Relaxed surfaces of La3Cu4Ge4 (Immm)

Miller indices refer to the conventional cell with roughly a = 4.3 Å, b = 4.3 Å, c = 24.6 Å. A slab's termination, or an adsorbate's site, needn't be the most stable one. Unless it was free, the lattice is the bulk crystal's, which may come from another functional.

A (114) slab (16 Cu, 16 Ge and 12 La atoms), relaxed in r2SCAN:
44
Lattice="6.0397 0 0 3.0633 13.6126 0 0 0 25.3043" pbc="T T F"
Ge 4.515 4.651 7.919
La 1.519 5.577 8.246
Ge 2.873 8.339 8.152
La 6.078 9.474 8.592
Cu 7.475 12.25 8.683
Cu 5.753 2.816 8.841
Cu 3.175 2.869 8.83
Cu 4.486 6.782 8.921
La 1.418 0.06 8.977
Ge 3.106 10.636 9.009
Ge 4.417 0.877 9.382
Ge 1.443 3.263 10.467
Ge 6.068 7.102 10.696
Cu 4.596 11.082 10.856
La 4.474 4.331 11.163
Cu 2.968 1.456 11.317
Cu 5.941 1.46 11.3
La 3.044 8.242 11.335
Cu 1.455 5.416 11.583
La 7.529 12.261 11.638
Ge 6.075 9.396 11.807
Ge 4.504 13.223 12.051
Ge 4.447 1.944 13.254
Ge 2.876 5.771 13.498
La 1.422 2.906 13.667
Cu 7.496 9.751 13.722
Cu 2.919 0.099 13.987
Cu 5.986 0.095 14.004
La 5.907 6.925 13.97
La 4.477 10.836 14.142
Cu 4.355 4.085 14.448
Ge 2.883 8.065 14.608
Ge 7.508 11.903 14.837
Ge 1.471 0.677 15.922
La 4.47 1.494 16.327
Ge 5.845 4.531 16.295
Cu 4.465 8.385 16.383
Cu 5.776 12.297 16.474
Cu 3.198 12.351 16.463
Cu 1.476 2.917 16.621
La 2.873 5.693 16.712
La 7.432 9.59 17.059
Ge 6.078 6.828 17.152
Ge 4.436 10.516 17.385

A (114) slab with O added as an adsorbate (16 Cu, 16 Ge, 12 La and 1 O atoms), relaxed in r2SCAN with the first 22 atoms held:
45
Lattice="6.0397 0 0 -2.9765 13.6126 0 0 0 25.3043" pbc="T T F"
Ge 4.515 4.651 6.669
Ge 2.873 8.339 6.902
La 1.519 5.577 6.996
La 0.038 9.474 7.342
Cu 1.436 12.25 7.433
Cu -0.286 2.816 7.591
Cu 3.175 2.869 7.58
La 1.418 0.06 7.727
Cu 4.486 6.782 7.671
Ge 3.106 10.636 7.759
Ge 4.417 0.877 8.132
Ge 1.443 3.263 9.217
Ge 0.028 7.102 9.446
Cu -1.444 11.082 9.606
La 4.474 4.331 9.913
Cu -0.099 1.46 10.05
Cu 2.968 1.456 10.067
La 3.044 8.242 10.085
Cu 1.455 5.416 10.333
La 1.49 12.261 10.388
Ge 0.035 9.396 10.557
Ge -1.536 13.223 10.801
Ge 4.431 1.932 12.023
Ge 2.894 5.764 12.254
La 1.406 2.888 12.414
Cu 1.466 9.728 12.471
La -0.106 6.962 12.719
Cu 2.926 0.106 12.789
Cu 5.943 0.082 12.765
La -1.574 10.84 12.903
Cu 4.46 4.128 13.066
Ge 2.91 8.043 13.373
Ge 1.452 11.889 13.59
Ge 1.373 0.639 14.648
Ge 0.031 4.58 14.777
Cu -1.505 8.353 15.137
La 4.373 1.712 15.248
Cu -0.275 12.306 15.215
Cu 3.186 12.299 15.217
Cu 1.411 2.815 15.556
La 3.005 5.465 15.601
La 1.429 9.563 15.815
Ge 0.119 6.775 15.907
Ge -1.567 10.495 16.131
O 3.172 3.321 16.19

A (114) slab (16 Cu, 16 Ge and 12 La atoms), relaxed in r2SCAN with the first 22 atoms held:
44
Lattice="6.0397 0 0 -2.9765 13.6126 0 0 0 25.3043" pbc="T T F"
Ge 4.515 4.651 6.669
Ge 2.873 8.339 6.902
La 1.519 5.577 6.996
La 0.038 9.474 7.342
Cu 1.436 12.25 7.433
Cu -0.286 2.816 7.591
Cu 3.175 2.869 7.58
La 1.418 0.06 7.727
Cu 4.486 6.782 7.671
Ge 3.106 10.636 7.759
Ge 4.417 0.877 8.132
Ge 1.443 3.263 9.217
Ge 0.028 7.102 9.446
Cu -1.444 11.082 9.606
La 4.474 4.331 9.913
Cu -0.099 1.46 10.05
Cu 2.968 1.456 10.067
La 3.044 8.242 10.085
Cu 1.455 5.416 10.333
La 1.49 12.261 10.388
Ge 0.035 9.396 10.557
Ge -1.536 13.223 10.801
Ge 4.443 1.943 12.006
Ge 2.874 5.771 12.249
La 1.42 2.907 12.417
Cu 1.452 9.751 12.476
Cu 2.915 0.098 12.742
La -0.132 6.923 12.722
Cu 5.988 0.097 12.758
La -1.563 10.836 12.896
Cu 4.357 4.085 13.195
Ge 2.883 8.067 13.361
Ge 1.47 11.907 13.591
Ge 1.467 0.681 14.678
La 4.47 1.494 15.078
Ge -0.202 4.531 15.05
Cu -1.572 8.388 15.13
Cu -0.266 12.298 15.225
Cu 3.199 12.351 15.215
Cu 1.47 2.919 15.38
La 2.872 5.692 15.465
La 1.396 9.588 15.809
Ge 0.033 6.83 15.904
Ge -1.608 10.517 16.138
